Relaxed structures: Fm-3m Co(100) on I-42d CuInS2(103)

9 cells of Co(100) on 1 of CuInS2(103), with [01-3] along [010]; the film is strained by +2.3% and −3.2% in the plane and +0.5% along its normal. The learned potential PET-MAD placed the film on the substrate, for up to three pairs of terminations. DFT then relaxed up to 6 Å on each side of the interface, with the rest of the substrate held and the rest of the film rigid, and the same atoms of each slab alone.

The interface (Co63Cu16In16S32), relaxed in r2SCAN+rVV10:
127
Lattice="5.4971 0 0 -2.7485 9.9401 0 0 0 50.4" pbc="T T F"
S 1.615 1.602 7.38
S -1.238 7.577 8.194
In -2.329 9.812 8.33
S 4.051 3.594 9.081
In 3.095 5.795 9.309
Cu 2.523 1.773 9.405
S 1.226 9.82 9.883
Cu -0.121 7.92 10.176
S 1.232 6.123 10.835
In -0.005 3.933 11.036
S 1.545 2.067 11.473
In -0.043 0.182 11.846
S -1.378 8.098 12.122
Cu 2.752 6.288 12.573
S 3.963 4.375 12.993
Cu 2.748 2.46 13.377
S 4.123 0.678 13.85
In 0 8.57 14.144
S 1.534 6.655 14.528
In 0 4.74 14.912
S 1.374 2.693 15.206
Cu 0 0.91 15.679
S -1.534 8.935 16.063
Cu 2.748 7.02 16.447
S -1.374 5.238 16.92
In 2.748 3.19 17.214
S 4.282 1.275 17.598
In 0 9.3 17.982
S 1.374 7.253 18.276
Cu 0 5.47 18.749
S 1.215 3.555 19.133
Cu 0 1.64 19.517
S -1.374 9.798 19.989
In 2.748 7.75 20.284
S -1.215 5.835 20.668
In 2.748 3.92 21.052
S 4.123 1.873 21.346
Cu 2.748 0.09 21.819
S 1.215 8.115 22.203
Cu 0 6.2 22.587
S 1.374 4.418 23.059
In 0 2.37 23.354
S 1.534 0.455 23.738
In 2.749 8.48 24.122
S -1.374 6.433 24.416
Cu 2.748 4.65 24.889
S 3.963 2.735 25.273
Cu 2.748 0.82 25.656
S 1.374 8.978 26.129
In 0.017 6.923 26.397
S 1.469 4.976 26.76
In 0.043 2.985 27.169
S 1.543 1.114 27.645
Cu -2.56 9.266 27.857
S -1.653 7.2 28.181
Cu 2.496 5.417 28.72
S 4.018 3.716 28.997
S 1.22 9.302 29.379
In 3.005 1.596 29.886
In -0.5 7.634 30.334
Cu -0.334 4.622 30.666
Cu 2.787 9.04 30.83
S 1.802 5.696 30.886
S 0.752 2.244 31.093
Co 2.492 1.814 32.497
Co 4.567 2.904 32.519
Co 1.266 4.041 32.534
Co 3.408 5.119 32.505
Co 0.041 6.243 32.495
Co 2.196 7.327 32.546
Co 0.941 9.55 32.512
Co 0.351 0.677 32.632
Co -1.218 8.473 32.624
Co 2.917 3.496 34.241
Co -0.408 4.566 34.231
Co 2.027 0.178 34.277
Co 4.15 1.276 34.257
Co 0.8 2.384 34.315
Co 1.712 5.685 34.32
Co -1.647 6.765 34.268
Co 0.508 7.877 34.259
Co 2.608 8.989 34.302
Co 0.337 0.717 36.034
Co 2.48 1.825 36.035
Co 4.616 2.925 36.024
Co 1.254 4.03 36.032
Co 3.397 5.124 36.031
Co 0.031 6.236 36.023
Co 2.177 7.336 36.038
Co -1.184 8.442 36.018
Co 0.949 9.547 36.037
Co 2.02 0.162 37.789
Co 4.158 1.266 37.789
Co 0.799 2.37 37.789
Co 2.937 3.475 37.789
Co -0.423 4.58 37.789
Co 1.715 5.684 37.789
Co -1.644 6.788 37.789
Co 0.494 7.893 37.789
Co 2.631 8.997 37.789
Co 0.341 0.714 39.549
Co 2.478 1.818 39.549
Co 4.616 2.923 39.549
Co 1.257 4.027 39.549
Co 3.395 5.132 39.549
Co 0.035 6.236 39.549
Co 2.173 7.341 39.549
Co -1.186 8.445 39.549
Co 0.952 9.55 39.549
Co 2.02 0.162 41.309
Co 4.158 1.266 41.309
Co 0.799 2.37 41.309
Co 2.937 3.475 41.309
Co -0.423 4.58 41.309
Co 1.715 5.684 41.309
Co -1.644 6.788 41.309
Co 0.494 7.893 41.309
Co 2.631 8.997 41.309
Co 0.341 0.714 43.069
Co 2.478 1.818 43.069
Co 4.616 2.923 43.069
Co 1.257 4.027 43.069
Co 3.395 5.132 43.069
Co 0.035 6.236 43.069
Co 2.173 7.341 43.069
Co -1.186 8.445 43.069
Co 0.952 9.55 43.069

The strained slab of Fm-3m Co(100) alone (Co63), relaxed in r2SCAN+rVV10:
63
Lattice="5.4971 0 0 -2.7485 9.9401 0 0 0 24" pbc="T T F"
Co 0.344 0.718 6.768
Co 2.481 1.823 6.768
Co 4.619 2.927 6.768
Co 1.26 4.032 6.768
Co 3.397 5.136 6.768
Co 0.038 6.24 6.768
Co 2.176 7.345 6.768
Co -1.183 8.449 6.768
Co 0.954 9.554 6.768
Co 2.023 0.166 8.475
Co 4.161 1.27 8.475
Co 0.802 2.375 8.475
Co 2.939 3.479 8.475
Co -0.42 4.584 8.475
Co 1.718 5.688 8.475
Co -1.641 6.793 8.475
Co 0.496 7.897 8.475
Co 2.634 9.002 8.475
Co 0.344 0.718 10.247
Co 2.481 1.823 10.247
Co 4.619 2.927 10.247
Co 1.26 4.032 10.247
Co 3.397 5.136 10.247
Co 0.038 6.24 10.247
Co 2.176 7.345 10.247
Co -1.183 8.449 10.247
Co 0.954 9.554 10.247
Co 2.023 0.166 12
Co 4.161 1.27 12
Co 0.802 2.375 12
Co 2.939 3.479 12
Co -0.42 4.584 12
Co 1.718 5.688 12
Co -1.641 6.793 12
Co 0.496 7.897 12
Co 2.634 9.002 12
Co 0.344 0.718 13.76
Co 2.481 1.823 13.76
Co 4.619 2.927 13.76
Co 1.26 4.032 13.76
Co 3.397 5.136 13.76
Co 0.038 6.24 13.76
Co 2.176 7.345 13.76
Co -1.183 8.449 13.76
Co 0.954 9.554 13.76
Co 2.023 0.166 15.52
Co 4.161 1.27 15.52
Co 0.802 2.375 15.52
Co 2.939 3.479 15.52
Co -0.42 4.584 15.52
Co 1.718 5.688 15.52
Co -1.641 6.793 15.52
Co 0.496 7.897 15.52
Co 2.634 9.002 15.52
Co 0.344 0.718 17.28
Co 2.481 1.823 17.28
Co 4.619 2.927 17.28
Co 1.26 4.032 17.28
Co 3.397 5.136 17.28
Co 0.038 6.24 17.28
Co 2.176 7.345 17.28
Co -1.183 8.449 17.28
Co 0.954 9.554 17.28

The interface (Co63Cu16In16S32), relaxed in r2SCAN+rVV10:
127
Lattice="5.4971 0 0 -2.7485 9.9401 0 0 0 50.4" pbc="T T F"
S 1.48 9.697 7.397
Cu 2.813 1.105 8.182
S 1.555 6.146 8.171
Cu 0.409 8.055 8.518
In 0.388 4.387 9.199
S 1.416 2.138 9.398
In 5.398 0.118 9.494
S -1.375 8.059 9.9
Cu 2.554 6.288 10.206
S 3.955 4.421 10.738
Cu 2.846 2.458 11.203
S 4.157 0.634 11.623
In -0.02 8.569 11.906
S 1.538 6.65 12.273
In 0 4.74 12.688
S 1.374 2.693 12.983
Cu 0 0.91 13.456
S -1.534 8.935 13.84
Cu 2.748 7.02 14.223
S -1.374 5.238 14.696
In 2.748 3.19 14.991
S 4.282 1.275 15.374
In 0 9.3 15.758
S 1.374 7.253 16.053
Cu 0 5.47 16.526
S 1.215 3.555 16.909
Cu 0 1.64 17.293
S -1.374 9.798 17.766
In 2.748 7.75 18.061
S -1.215 5.835 18.444
In 2.748 3.92 18.828
S 4.123 1.873 19.123
Cu 2.748 0.09 19.596
S 1.215 8.115 19.979
Cu 0 6.2 20.363
S 1.374 4.418 20.836
In 0 2.37 21.131
S 1.534 0.455 21.514
In 2.749 8.48 21.898
S -1.374 6.433 22.193
Cu 2.748 4.65 22.665
S 3.963 2.735 23.049
Cu 2.748 0.82 23.433
S 1.374 8.978 23.906
In 0 6.93 24.2
S 1.534 5.015 24.584
In 0 3.1 24.968
S 1.374 1.053 25.263
Cu 2.748 9.21 25.735
S -1.513 7.312 26.115
Cu 2.795 5.392 26.454
S 4.112 3.599 26.981
In 2.733 1.529 27.25
S 1.556 9.572 27.612
In 0.056 7.619 28.026
S 1.423 5.559 28.259
Cu -0.146 3.86 28.9
S 1.181 1.962 29.138
Cu -2.472 9.856 29.394
S -1.249 8.055 30.056
In 3.345 2.507 30.463
In 2.328 6.239 30.476
S -0.648 4.854 30.951
S 1.571 9.459 31.149
Co 2.946 4.427 32.445
Co -0.21 8.848 32.422
Co 0.82 5.513 32.522
Co -1.318 6.702 32.488
Co 0.486 0.074 32.558
Co 3.828 1.155 32.58
Co 1.691 2.236 32.608
Co -0.404 3.309 32.592
Co 1.982 7.756 32.579
Co 2.491 6.095 34.24
Co 0.321 7.209 34.218
Co -1.816 8.315 34.241
Co 2.171 0.553 34.257
Co 0.018 1.664 34.286
Co 3.4 2.825 34.266
Co 1.248 3.901 34.268
Co -0.881 5.019 34.279
Co 1.541 9.411 34.299
Co 0.486 0.019 36.03
Co 3.842 1.137 36.024
Co 1.711 2.235 36.02
Co -0.423 3.346 36.022
Co 2.935 4.454 36.021
Co 0.793 5.559 36.009
Co -1.345 6.66 36.019
Co 2.014 7.746 36.008
Co -0.125 8.855 36.028
Co 2.167 0.58 37.778
Co 0.029 1.685 37.778
Co 3.389 2.789 37.778
Co 1.251 3.894 37.778
Co -0.887 4.998 37.778
Co 2.472 6.103 37.778
Co 0.335 7.207 37.778
Co -1.803 8.312 37.778
Co 1.556 9.416 37.778
Co 0.487 0.028 39.538
Co 3.847 1.133 39.538
Co 1.709 2.237 39.538
Co -0.429 3.342 39.538
Co 2.93 4.446 39.538
Co 0.793 5.55 39.538
Co -1.345 6.655 39.538
Co 2.014 7.759 39.538
Co -0.123 8.864 39.538
Co 2.167 0.58 41.298
Co 0.029 1.685 41.298
Co 3.389 2.789 41.298
Co 1.251 3.894 41.298
Co -0.887 4.998 41.298
Co 2.472 6.103 41.298
Co 0.335 7.207 41.298
Co -1.803 8.312 41.298
Co 1.556 9.416 41.298
Co 0.487 0.028 43.058
Co 3.847 1.133 43.058
Co 1.709 2.237 43.058
Co -0.429 3.342 43.058
Co 2.93 4.446 43.058
Co 0.793 5.55 43.058
Co -1.345 6.655 43.058
Co 2.014 7.759 43.058
Co -0.123 8.864 43.058
